Relaxed structures: FeMg on amorphous SiO2

The learned potential PET-MAD made the oxide and the electrode by melting and quenching. DFT then relaxed the atoms toward forces of 0.1 eV/Å.

A periodic stack of oxide and electrode (Fe35Mg34O68Si34), relaxed in r2SCAN:
171
Lattice="10.5 0 0 0 10.5 0 0 0 24.8353" pbc="T T T"
Si 6.431 10.267 0.12
Si 6.337 5.045 0.349
Si 3.561 6.115 0.455
Si 3.696 0.456 0.735
O 8.788 2.87 0.771
O 5.098 5.912 0.854
Si 0.071 7.306 0.9
O 5.029 10.005 0.899
O 2.74 4.809 0.991
O 0.388 5.728 1.045
O 8.952 7.424 0.975
O 3.099 7.485 1.138
O 2.4 10.049 1.057
O 7.622 10.269 1.188
O 7.468 5.159 1.506
O 0.674 3.097 1.589
O 3.653 1.762 1.685
Si 1.305 4.594 1.724
Si 2.368 8.686 1.904
Si 9.69 2.588 2.119
Si 8.136 6.518 2.055
O 0.822 8.194 2.055
O 9.534 0.983 2.455
Si 8.031 0.353 2.649
O 6.967 7.415 2.714
O 7.116 1.573 3.122
O 9.268 6.203 3.15
Si 3.935 2.163 3.237
O 1.364 4.826 3.342
O 3.193 9.084 3.262
O 5.168 3.211 3.482
O 9.312 3.394 3.461
O 3.324 6.616 3.835
O 7.798 9.682 3.758
O 4.687 0.937 4.021
O 2.635 2.692 4.034
Si 7.091 8.258 4.086
Si 6.002 1.967 4.252
Si 3.921 8.081 4.311
Si 1.749 3.888 4.634
O 5.505 8.322 4.588
Si 9.457 6.49 4.719
O 0.532 7.006 4.931
Si 2.119 6.573 4.995
O 8.21 7.535 5.07
Si 9.327 3.452 5.159
O 0.524 3.172 5.426
O 9.264 5.107 5.495
O 2.294 5.081 5.636
O 2.855 7.994 5.649
O 6.441 2.108 5.731
Mg 1.66 9.518 6.537
Mg 7.679 2.337 7.137
Mg 9.118 10.028 7.072
Mg 0.261 2.215 7.387
Mg 4.76 5.901 8.05
Mg 6.798 8.152 8.119
Mg 0.07 7.346 8.358
Mg 7.662 5.049 8.516
Mg 2.857 1.236 8.551
Fe 0.511 10.219 8.865
Mg 3.282 8.957 9.034
Mg 2.051 4.144 9.227
Fe 9.088 1.422 9.444
Mg 4.926 3.105 9.38
Mg 6.592 0.494 9.638
Fe 8.852 9.483 9.605
Fe 9.81 3.874 9.668
Fe 0.759 2.05 10.205
Fe 7.521 3.066 10.426
Mg 3.018 6.491 10.374
Mg 8.39 7.089 10.373
Fe 0.712 8.382 10.643
Fe 0.401 5.881 10.68
Fe 1.917 0.02 10.842
Fe 4.282 0.371 10.788
Mg 5.6 8.344 10.936
Mg 5.906 5.221 11.105
Fe 9.998 0.104 11.345
Fe 2.916 2.258 11.275
Fe 8.853 4.91 11.543
Fe 3.15 8.658 11.815
Fe 5.3 2.543 11.956
Fe 1.143 3.963 12.022
Fe 3.488 4.502 12.045
Fe 7.635 1.294 12.139
Fe 9.555 2.645 12.063
Mg 7.916 9.2 12.408
Fe 9.89 7.435 12.495
Fe 1.648 6.787 12.644
Fe 5.576 0.238 12.73
Fe 1.101 1.474 12.777
Fe 4.262 6.692 12.875
Fe 1.001 9.32 12.923
Fe 7.313 3.752 12.957
Fe 3.215 0.145 13.062
Mg 7.155 6.486 13.301
Fe 9.706 0.268 13.748
Fe 5.142 4.553 13.799
Fe 5.408 8.634 13.755
Mg 3.273 2.543 13.99
Mg 9.868 5.083 13.958
Fe 3.008 8.417 14.246
Fe 5.979 2.279 14.309
Fe 8.541 2.275 14.359
Fe 7.266 0.218 14.469
Mg 2.491 5.342 14.633
Fe 1.622 0.084 14.907
Mg 0.291 7.907 15.068
Mg 0.532 2.694 15.187
Mg 4.588 0.046 15.473
Mg 7.27 4.549 15.636
Mg 7.716 8.326 15.576
Mg 4.908 6.782 15.682
Mg 9.715 0.14 16.338
Mg 4.464 3.696 16.485
Mg 6.952 1.726 16.661
Mg 2.474 8.741 16.937
Mg 2.269 1.392 17.228
Mg 2.217 5.74 17.756
O 7.228 9.925 19.16
O 9.162 1.198 19.314
O 1.579 1.575 19.379
O 6.448 7.106 19.626
O 6.765 2.122 19.804
O 4.202 2.36 19.802
O 1.318 5.566 19.777
Si 7.699 0.801 19.971
Si 0.019 1.733 20.016
Si 6.795 8.621 20.083
O 5.633 4.571 20.235
O 10.345 3.33 20.346
Si 2.821 1.897 20.482
Si 5.549 2.966 20.498
Si 6.281 5.949 20.818
Si 1.069 4.26 20.851
Si 1.407 6.611 21.133
O 2.262 3.233 21.237
O 2.942 7.031 21.196
O 7.98 8.477 21.239
O 5.783 9.337 21.192
O 0.141 0.852 21.334
O 3.116 0.622 21.414
O 7.71 5.473 21.456
O 7.717 0.509 21.591
O 0.513 7.884 21.566
O 5.354 6.699 21.939
O 5.426 2.712 22.111
O 0.952 5.33 22.075
Si 7.141 9.568 22.155
Si 3.931 7.297 22.454
Si 3.021 10.352 22.84
Si 0.044 0.438 22.874
O 3.713 8.875 22.867
Si 8.335 5.613 22.962
Si 10.188 8.111 22.97
O 7.776 2.763 23.117
O 9.044 7.026 23.06
O 9.574 9.635 23.062
O 1.459 10.274 23.228
Si 6.234 2.577 23.511
O 9.408 4.495 23.516
O 10.159 1.785 23.68
O 3.463 6.351 23.686
O 6.829 9.284 23.708
O 7.032 5.699 23.895
O 3.619 0.83 23.989
Si 9.094 2.974 24.018
O 6.191 1.152 24.203
O 0.595 7.846 24.294
O 5.792 3.606 24.684

A periodic stack of oxide and electrode (Fe35Mg34O68Si34), relaxed in r2SCAN:
171
Lattice="10.5 0 0 0 10.5 0 0 0 26.599" pbc="T T T"
O 7.334 7.235 0.014
O 6.165 4.797 0.093
Si 3.926 7.81 0.392
Si 5.902 3.287 0.621
Si 0.755 4.339 0.815
O 9.943 3.378 0.85
Si 6.453 6.196 0.872
O 7.886 9.7 0.892
O 2.135 3.523 1.035
O 7.324 2.682 1.074
O 5.016 6.892 1.178
O 3.498 9.04 1.349
O 3.138 1.186 1.61
Si 8.774 2.733 1.77
O 4.743 3.329 1.762
Si 3.226 2.765 1.953
O 0.559 5.456 1.969
O 9.187 1.211 2.115
O 7.32 5.815 2.196
Si 8.581 10.216 2.242
Si 3.152 10.249 2.359
O 9.758 9.176 2.573
O 1.706 9.975 3.003
O 8.573 3.617 3.118
O 7.49 10.216 3.443
O 2.868 3.066 3.501
Si 8.049 5.111 3.463
Si 0.448 5.987 3.487
O 4.24 10.375 3.546
O 0.964 7.507 3.592
Si 0.524 9.051 3.566
O 9.378 5.918 3.947
O 5.636 7.352 4.136
O 1.466 5.129 4.405
Si 2.775 4.215 4.627
O 6.886 5.033 4.614
O 4.161 5.08 4.613
Si 5.527 5.869 4.857
O 0.106 9.525 5.048
Si 7.339 10.479 5.022
Si 4.435 0.15 5.127
O 5.951 0.768 5.294
O 0.732 1.582 5.487
Si 5.683 8.138 5.585
O 8.656 0.632 5.669
O 3.289 1.007 5.793
O 7.111 8.97 5.768
O 4.477 9.159 5.814
Si 10.271 0.344 5.941
O 2.616 3.488 6.065
O 5.518 6.662 6.367
Si 2.067 1.911 6.472
O 0.008 0.094 7.502
Mg 7.979 8.944 7.776
Mg 2.52 3.843 8.226
Mg 4.902 6.646 8.37
Mg 0.128 1.785 8.668
Mg 10.486 5.759 8.803
Mg 0.435 9.428 9.172
Mg 7.407 5.615 9.56
Mg 5.861 0.619 9.673
Fe 8.97 7.743 9.809
Fe 6.495 8.429 9.82
Mg 5.093 3.72 10.027
Mg 2.6 5.976 10.198
Fe 8.27 10.07 10.299
Mg 3.726 8.91 10.371
Mg 2.769 1.305 10.455
Mg 8.25 2.735 10.929
Fe 0.661 7.415 11.086
Fe 10.461 0.824 11.239
Mg 0.707 3.573 11.16
Fe 9.342 5.808 11.266
Mg 5.206 6.554 11.386
Fe 7.561 7.597 11.755
Fe 9.611 8.909 11.867
Fe 1.56 9.623 11.903
Fe 6.071 9.487 12.01
Mg 4.997 1.812 12.546
Mg 3.379 4.346 12.524
Fe 7.25 5.157 12.466
Fe 8.092 0.373 12.586
Fe 0.892 5.796 12.821
Fe 2.015 1.378 13.04
Mg 2.938 7.516 13.072
Fe 3.778 10.049 13.119
Fe 9.928 2.067 13.198
Fe 9.406 4.355 13.17
Fe 8.917 6.715 13.502
Fe 10.441 10.36 13.569
Mg 7.424 2.738 13.821
Fe 1.117 3.643 13.909
Fe 0.33 7.986 13.891
Mg 6.184 7.385 14.085
Fe 8.434 9.047 14.219
Fe 1.963 9.6 14.583
Mg 6.136 10.457 14.629
Fe 3.137 2.875 14.727
Mg 5.41 4.503 14.734
Fe 8.846 0.846 15.108
Fe 8.008 5.17 15.112
Fe 0.06 5.576 15.21
Fe 3.628 0.663 15.326
Fe 1.004 1.335 15.289
Mg 2.82 5.563 15.388
Fe 9.5 3.23 15.477
Fe 3.857 8.664 15.52
Fe 9.03 7.405 15.865
Fe 1.339 7.653 16.025
Fe 10.303 9.529 15.98
Fe 1.211 3.469 16.27
Mg 7.022 2.454 16.693
Mg 6.419 6.929 16.969
Mg 7.896 9.657 17.041
Mg 2.044 10.125 17.231
Mg 3.54 2.652 17.317
Mg 10.036 1.538 17.476
Mg 9.16 5.086 17.547
Mg 5.035 10.222 17.537
Mg 3.392 7.53 17.964
Mg 1.518 5.225 18.09
Mg 10.23 8.032 18.3
O 10.346 6.083 19.097
Si 1.888 8.132 20.197
O 1.684 1.59 20.323
O 0.215 8.829 20.294
O 1.024 4.289 20.436
Si 0.274 5.753 20.632
O 9.777 2.403 20.916
O 2.7 9.458 20.883
Si 0.827 2.798 21.039
O 1.382 6.81 21.189
O 7.187 2.223 21.31
O 8.85 10.442 21.289
Si 2.186 0.403 21.38
Si 8.637 1.501 21.621
O 9.47 5.608 21.576
Si 10.162 9.549 21.662
O 4.238 6.537 21.879
O 7.076 6.728 22.069
O 0.822 0.049 22.224
O 3.303 1.228 22.227
O 3.73 3.964 22.402
O 1.343 2.891 22.598
Si 8.272 5.77 22.645
Si 5.607 6.99 22.699
Si 2.914 2.655 22.934
Si 7.205 2.804 22.868
O 9.775 8.543 22.853
O 7.613 4.347 22.988
Si 3.889 5.428 23.071
O 8.507 1.847 23.238
O 5.463 8.521 23.182
O 5.857 2.498 23.652
O 5.29 5.841 23.863
O 8.892 6.419 23.999
O 2.686 5.613 24.123
Si 9.844 7.716 24.237
O 4.772 0.235 24.509
O 3.355 2.449 24.478
O 0.86 7.329 24.596
Si 5.415 9.276 24.609
Si 4.841 1.821 24.705
O 6.925 9.412 25.133
Si 1.795 6.238 25.319
O 9.318 8.55 25.523
O 4.557 8.396 25.638
O 0.876 5.08 25.985
O 5.341 2.232 26.157
Si 7.875 8.709 26.219
O 2.666 6.905 26.52

A periodic stack of oxide and electrode (Fe35Mg34O68Si34), relaxed in r2SCAN:
171
Lattice="10.5 0 0 0 10.5 0 0 0 27.7184" pbc="T T T"
O 5.112 1.111 0.202
O 8.249 8.272 0.883
Si 9.57 7.333 1.023
O 2.876 10.492 1.098
Si 6.714 8.662 1.192
O 9.607 5.768 1.544
Si 5.639 1.038 1.724
O 6.473 10.151 1.888
O 6.255 7.414 2.094
O 10.421 7.963 2.23
O 6.23 2.484 2.287
O 1.698 5.602 2.385
O 3.925 4.107 2.543
O 0.786 10.285 2.477
Si 2.333 0.325 2.623
O 4.262 1.341 2.659
Si 0.125 5.247 2.715
O 0.006 3.643 2.896
O 1.888 1.836 3.128
Si 4.811 2.864 3.088
Si 3.099 5.382 3.179
O 4.091 6.657 3.208
Si 10.448 9.188 3.263
Si 5.637 7.043 3.514
O 8.935 9.752 3.618
O 2.943 9.857 3.788
Si 0.598 2.477 3.862
O 10.202 5.881 4.165
O 9.861 1.551 4.321
O 6.378 5.816 4.313
O 5.95 8.338 4.435
O 4.947 3.106 4.657
O 2.699 5.156 4.728
O 0.574 8.77 4.699
Si 8.868 0.378 4.79
O 4.837 0.379 5.045
O 7.425 1.016 5.167
O 1.161 3.07 5.261
Si 3.458 10.024 5.33
Si 9.913 5.911 5.737
Si 2.013 4.269 5.882
Si 6.798 5.689 5.891
Si 6.062 0.701 6.016
O 8.396 5.334 6.013
Si 5.657 8.441 6.038
O 4.039 8.612 6.05
O 9.415 10.138 6.173
Si 4.877 3.326 6.259
Si 0.181 8.901 6.313
O 2.489 0.207 6.367
O 0.763 5.229 6.532
O 9.893 7.366 6.466
O 5.892 4.55 6.598
O 3.33 3.702 6.71
O 6.377 7.096 6.653
O 6.342 9.753 6.754
O 5.564 1.984 6.906
Mg 9.184 0.579 7.996
Mg 1.976 10.136 8.152
Mg 0.568 6.671 8.307
Mg 8.95 4.114 9.351
Mg 7.786 7.329 9.424
Mg 4.539 5.464 9.73
Mg 10.318 9.132 10.038
Mg 0.37 1.708 10.113
Mg 1.426 4.542 10.336
Mg 7.618 0.016 10.553
Mg 2.395 7.515 10.717
Mg 3.235 2.202 10.849
Fe 9.956 6.477 10.886
Fe 1.982 10.151 11.367
Mg 6.977 5.583 11.796
Mg 5.47 8.057 11.789
Fe 8.476 8.233 11.866
Mg 5.059 0.376 12.242
Mg 9.457 3.999 12.213
Fe 0.5 8.213 12.444
Mg 3.607 4.846 12.572
Mg 10.146 0.453 12.739
Fe 0.912 5.763 12.707
Mg 7.548 1.967 12.984
Fe 3.333 9.229 13.104
Fe 2.555 0.95 13.312
Fe 9.196 6.476 13.288
Fe 7.317 9.817 13.305
Mg 1.352 3.229 13.437
Fe 2.586 7.134 13.519
Mg 4.931 2.646 13.919
Fe 7.138 7.487 13.949
Fe 4.892 6.576 14.013
Fe 9.309 8.737 14.231
Fe 1.338 9.501 14.338
Mg 7.308 4.837 14.608
Fe 5.222 8.901 14.61
Fe 9.461 2.745 14.717
Fe 10.251 4.992 14.844
Fe 0.573 7.221 14.944
Fe 8.747 0.491 15.042
Fe 6.117 0.537 15.08
Fe 2.243 5.324 15.139
Fe 0.872 1.24 15.228
Fe 3.476 0.316 15.398
Fe 2.964 2.754 15.509
Fe 4.585 4.711 15.452
Fe 7.312 2.466 15.845
Fe 8.772 6.851 15.91
Fe 7.421 8.981 15.889
Mg 3.005 7.936 16.021
Fe 0.877 3.484 16.361
Mg 5.882 6.883 16.564
Fe 4.992 2.239 16.714
Fe 8.951 4.136 16.735
Mg 10.228 9.364 16.73
Fe 7.628 0.456 17.143
Fe 9.656 1.759 17.113
Fe 6.267 4.33 17.088
Mg 5.106 9.923 17.328
Mg 0.418 6.121 17.393
Mg 2.093 1.331 17.629
Mg 3.229 4.413 17.686
Fe 7.992 5.786 18.007
Mg 7.486 2.697 18.624
Mg 7.619 8.526 18.581
Mg 10.482 3.541 18.928
Mg 5.723 5.191 19.445
Mg 9.39 0.388 19.498
O 8.21 9.463 20.286
Si 0.613 8.607 20.401
O 0.407 10.36 20.869
O 7.324 7.223 21.186
O 2.104 8.419 21.166
O 9.978 7.995 21.542
Si 8.418 8.453 21.515
O 5.489 5.346 21.623
O 2.963 5.973 21.622
O 4.723 7.854 21.803
Si 3.105 7.556 22.034
O 1.229 2.054 22.077
Si 6.013 6.887 22.066
O 3.467 3.472 22.221
Si 0.724 0.519 22.31
Si 4.016 4.977 22.339
Si 2.115 3.026 23.024
O 7.946 8.955 23.011
O 1.723 10.201 23.348
O 9.98 0.398 23.408
O 1.279 4.347 23.512
O 6.461 6.929 23.618
O 2.845 7.6 23.651
O 4.219 5.401 23.893
Si 7.248 8.206 24.268
O 2.543 2.249 24.374
Si 0.521 10.18 24.493
Si 3.442 6.561 24.754
Si 1.031 4.887 25.045
O 6.143 9.127 25.026
O 10.302 5.95 25.071
O 0.198 8.708 25.056
O 8.334 7.671 25.342
O 2.298 5.762 25.568
O 0.782 0.757 25.689
Si 9.901 7.422 25.668
Si 1.714 2.097 25.764
O 4.35 7.362 25.812
O 0.901 3.515 25.948
Si 5.045 8.78 26.181
O 3.895 9.919 26.376
O 2.78 1.825 26.937
O 10.201 7.369 27.256
Si 3.627 0.569 27.504
O 5.84 8.633 27.569
